Relaxed structures: Fd-3m La2Hf2O7(110) on P21/c LaTaO4(001)

1 cell of La2Hf2O7(110) on 2 of LaTaO4(001), with [1-10] along [100]; the film is strained by +3.6% and +0.3% in the plane and −1.3% along its normal. The learned potential PET-MAD placed the film on the substrate, for up to three pairs of terminations. DFT then relaxed up to 6 Å on each side of the interface, with the rest of the substrate held and the rest of the film rigid, and the same atoms of each slab alone.

The interface (20 Hf, 40 La, 150 O and 20 Ta atoms), relaxed in r2SCAN+rVV10:
230
Lattice="0 7.6174 0 -11.1223 0 0 0 0 51.84" pbc="T T F"
O -6.449 6.213 6.569
O -0.887 6.213 6.569
La -9.896 5.047 6.947
La -4.335 5.047 6.947
O -8.465 2.759 7.129
O -2.904 2.759 7.129
O -10.964 3.07 7.428
O -5.403 3.07 7.428
O -8.87 7.516 7.506
O -3.309 7.516 7.506
Ta -9.726 1.602 7.862
Ta -4.165 1.602 7.862
Ta -7.003 6.748 8.245
Ta -1.442 6.748 8.245
O -5.987 0.768 8.37
O -0.425 0.768 8.37
O -8.31 5.225 8.635
O -2.748 5.225 8.635
O -5.607 5.518 8.89
O -0.045 5.518 8.89
La -7.034 3.267 9.12
La -1.473 3.267 9.12
O -9.133 1.871 9.601
O -3.572 1.871 9.601
O -7.384 7.113 10.385
O -1.823 7.113 10.385
La -9.579 5.932 10.687
La -4.018 5.932 10.687
O -11.07 3.439 10.974
O -5.509 3.439 10.974
O -8.445 3.899 11.238
O -2.884 3.899 11.238
O -10.614 0.638 11.568
O -5.053 0.638 11.568
Ta -9.642 2.319 11.553
Ta -4.081 2.319 11.553
O -7.871 1.579 12.177
O -2.31 1.579 12.177
Ta -6.863 7.521 12.247
Ta -1.301 7.521 12.247
O -5.653 5.933 12.491
O -0.092 5.933 12.491
O -8.286 6.33 12.73
O -2.725 6.33 12.73
La -6.833 3.959 13.042
La -1.271 3.959 13.042
O -10.201 2.684 13.379
O -4.64 2.684 13.379
O -6.482 0.298 14.173
O -0.921 0.298 14.173
La -9.851 6.64 14.51
La -4.29 6.64 14.51
O -8.397 4.269 14.822
O -2.836 4.269 14.822
O -11.03 4.666 15.061
O -5.469 4.666 15.061
Ta -9.821 3.078 15.305
Ta -4.26 3.078 15.305
O -8.813 1.403 15.375
O -3.252 1.403 15.375
O -6.032 2.352 15.999
O -0.471 2.352 15.999
Ta -7.04 0.676 16.069
Ta -1.479 0.676 16.069
O -8.25 6.706 16.313
O -2.689 6.706 16.313
O -5.617 7.103 16.552
O -0.056 7.103 16.552
La -7.07 4.732 16.864
La -1.509 4.732 16.864
O -9.263 3.456 17.201
O -3.702 3.456 17.201
O -7.421 1.071 17.995
O -1.86 1.071 17.995
La -9.613 7.413 18.332
La -4.052 7.413 18.332
O -11.067 5.042 18.644
O -5.506 5.042 18.644
O -8.434 5.439 18.883
O -2.873 5.439 18.883
Ta -9.643 3.851 19.127
Ta -4.082 3.851 19.127
O -10.651 2.175 19.197
O -5.09 2.175 19.197
Ta -6.875 1.441 19.815
O -7.819 3.131 19.823
O -2.326 3.124 19.831
Ta -1.29 1.447 19.953
O -5.67 7.485 20.142
O -0.083 7.481 20.145
O -8.298 0.333 20.422
O -2.739 0.256 20.369
La -6.872 5.531 20.682
La -1.214 5.453 20.669
O -10.151 4.235 20.992
O -4.699 4.23 21.022
O -6.33 1.84 21.804
O -0.974 1.799 21.86
La -4.195 0.521 22.187
La -9.915 0.617 22.265
O -2.872 5.828 22.427
O -8.382 5.878 22.457
O -11.035 6.199 22.66
O -5.498 6.205 22.78
Ta -4.271 4.581 22.906
O -3.268 2.924 22.98
O -8.708 3.022 23.003
Ta -9.779 4.667 23.072
Ta -6.965 2.186 23.498
O -0.463 3.867 23.685
O -6.064 3.893 23.795
O -8.149 0.709 23.942
Ta -1.519 2.245 23.931
O -2.812 0.638 24.104
O -0.223 0.943 24.285
O -5.636 1.131 24.401
La -1.49 6.329 24.39
La -7.146 6.307 24.479
O -3.587 4.944 24.72
O -9.264 5.184 24.783
O -2.034 2.692 25.754
La -4.022 1.195 26.178
O -2.59 6.701 26.494
Hf -4.018 5.143 26.605
O -5.534 6.436 26.611
O -5.106 3.437 26.898
O -6.155 1.12 27.976
La -1.024 2.941 28.051
O -7.372 4.923 28.248
O -10.635 1.086 28.279
O -2.653 1.234 28.299
O -2.989 4.752 28.298
O -11.001 4.932 28.3
Hf -6.465 3.083 28.386
Hf -6.555 6.8 28.428
La -1.133 6.863 28.391
O -8.067 2.66 29.67
O -5.164 6.52 29.75
O -8.079 7.17 29.695
O -5.218 3.29 29.881
La -9.392 4.89 29.883
Hf -9.526 1.125 29.995
Hf -3.757 4.892 30.209
La -3.688 1.175 30.259
O -10.778 2.687 30.5
O -2.456 6.46 30.495
O -10.787 7.172 30.535
O -2.486 3.373 30.582
O -8.552 1.117 31.977
O -5.305 1.087 32.039
O -1.939 1.103 32.017
La -6.753 2.949 32.033
Hf -1.024 3.025 32.022
O -8.056 4.908 31.966
O -4.757 4.963 32.004
Hf -1.031 6.804 32.043
O -0.233 4.916 32.082
La -6.685 6.811 32.078
O -10.804 2.663 33.548
O -2.473 3.357 33.547
O -2.468 6.468 33.548
O -10.807 7.169 33.546
Hf -9.42 1.106 33.888
La -3.858 1.107 33.886
La -9.419 4.916 33.888
Hf -3.857 4.915 33.887
O -8.031 2.662 34.228
O -5.247 3.36 34.227
O -5.244 6.472 34.228
O -8.034 7.168 34.23
O -10.309 1.103 35.76
O -5.763 1.107 35.764
O -2.458 1.105 35.76
Hf -6.638 3.011 35.76
La -1.077 3.01 35.76
O -10.819 4.915 35.76
O -7.516 4.914 35.759
O -2.968 4.914 35.761
Hf -6.638 6.819 35.761
La -1.077 6.819 35.76
O -8.03 2.66 37.294
O -5.246 3.361 37.292
O -5.243 6.472 37.294
O -8.034 7.165 37.292
Hf -9.418 1.106 37.633
La -3.857 1.107 37.633
La -9.419 4.915 37.632
Hf -3.859 4.915 37.634
O -10.805 2.663 37.974
O -2.473 3.36 37.976
O -2.47 6.471 37.974
O -10.808 7.168 37.972
O -8.529 1.105 39.506
O -5.257 1.106 39.506
O -1.955 1.106 39.505
La -6.638 3.01 39.505
Hf -1.076 3.011 39.506
O -8.02 4.914 39.506
O -4.748 4.911 39.506
O -0.202 4.915 39.509
La -6.638 6.819 39.506
Hf -1.077 6.82 39.505
O -10.815 2.652 41.014
O -2.495 3.34 41.003
O -2.495 6.489 41.005
O -10.81 7.176 41.011
La -3.697 1.106 41.248
Hf -3.777 4.915 41.288
Hf -9.508 1.106 41.519
La -9.393 4.922 41.588
O -5.203 3.331 41.662
O -5.202 6.5 41.661
O -8.062 2.639 41.877
O -8.063 7.191 41.88
Hf -6.455 3.098 43.156
O -10.98 4.915 43.198
O -7.374 4.916 43.215
O -2.951 4.908 43.156
Hf -6.451 6.732 43.159
O -10.655 1.103 43.262
O -2.696 1.107 43.26
La -1.077 2.986 43.315
La -1.078 6.845 43.326
O -5.947 1.107 43.471
O -5.216 3.443 44.715
O -5.213 6.374 44.713
Hf -3.678 4.916 44.947
La -3.997 1.131 45.064
O -2.576 3.204 45.289
O -2.562 6.607 45.288

The strained slab of Fd-3m La2Hf2O7(110) alone (20 Hf, 20 La and 70 O atoms), relaxed in r2SCAN+rVV10:
110
Lattice="0 7.6174 0 -11.1223 0 0 0 0 33.6" pbc="T T F"
O -2.603 3.218 7.277
O -2.597 6.62 7.275
La -4.022 1.123 7.495
Hf -3.708 4.924 7.608
O -5.239 3.448 7.825
O -5.237 6.394 7.829
O -5.943 1.115 9.084
La -1.134 3.002 9.246
La -1.135 6.841 9.243
O -10.7 1.113 9.281
O -2.704 1.114 9.312
O -11.004 4.922 9.316
O -7.36 4.925 9.344
Hf -6.443 3.101 9.408
O -3.005 4.922 9.402
Hf -6.44 6.747 9.409
O -8.076 2.637 10.63
O -8.07 7.21 10.641
O -5.197 3.323 10.901
La -9.361 4.92 10.878
O -5.196 6.526 10.904
Hf -9.531 1.115 10.975
La -3.716 1.113 11.337
Hf -3.783 4.923 11.309
O -10.784 2.686 11.534
O -10.782 7.158 11.533
O -2.469 3.367 11.553
O -2.47 6.48 11.553
O -8.557 1.114 12.993
O -8.069 4.927 12.981
O -5.316 1.12 13.073
O -1.952 1.115 13.051
La -6.729 3 13.078
Hf -1.02 3.031 13.054
O -4.785 4.918 13.064
O -0.254 4.923 13.124
Hf -1.019 6.816 13.052
La -6.757 6.875 13.064
O -10.806 2.673 14.579
O -2.475 3.367 14.578
O -2.47 6.479 14.579
O -10.809 7.179 14.577
Hf -9.422 1.116 14.919
La -3.859 1.117 14.918
La -9.42 4.926 14.918
Hf -3.859 4.925 14.918
O -8.033 2.672 15.259
O -5.249 3.37 15.258
O -5.245 6.482 15.259
O -8.036 7.178 15.261
O -10.311 1.113 16.791
O -5.765 1.117 16.795
O -2.46 1.115 16.791
Hf -6.64 3.022 16.791
La -1.079 3.02 16.791
O -10.82 4.925 16.791
O -7.518 4.925 16.79
O -2.97 4.924 16.792
Hf -6.639 6.83 16.792
La -1.079 6.829 16.791
O -8.031 2.67 18.325
O -5.248 3.371 18.323
O -5.245 6.482 18.325
O -8.036 7.175 18.323
Hf -9.42 1.117 18.664
La -3.859 1.117 18.664
La -9.421 4.925 18.663
Hf -3.861 4.925 18.665
O -10.807 2.673 19.005
O -2.475 3.37 19.007
O -2.472 6.481 19.005
O -10.81 7.178 19.003
O -8.531 1.115 20.537
O -5.259 1.116 20.537
O -1.957 1.116 20.536
La -6.64 3.02 20.536
Hf -1.078 3.021 20.537
O -8.021 4.924 20.537
O -4.75 4.921 20.537
O -0.204 4.926 20.54
La -6.64 6.829 20.537
Hf -1.079 6.83 20.536
O -10.817 2.662 22.045
O -2.497 3.35 22.034
O -2.496 6.5 22.036
O -10.811 7.186 22.042
La -3.699 1.116 22.279
Hf -3.779 4.925 22.319
Hf -9.509 1.116 22.55
La -9.394 4.932 22.619
O -5.204 3.341 22.693
O -5.204 6.51 22.692
O -8.064 2.649 22.908
O -8.065 7.201 22.911
Hf -6.457 3.108 24.187
O -10.981 4.925 24.229
O -7.376 4.926 24.246
O -2.952 4.918 24.187
Hf -6.453 6.742 24.19
O -10.657 1.113 24.293
O -2.698 1.117 24.291
La -1.079 2.997 24.346
La -1.08 6.855 24.357
O -5.949 1.117 24.502
O -5.217 3.453 25.746
O -5.215 6.384 25.744
Hf -3.679 4.926 25.978
La -3.998 1.141 26.095
O -2.577 3.214 26.32
O -2.563 6.617 26.319
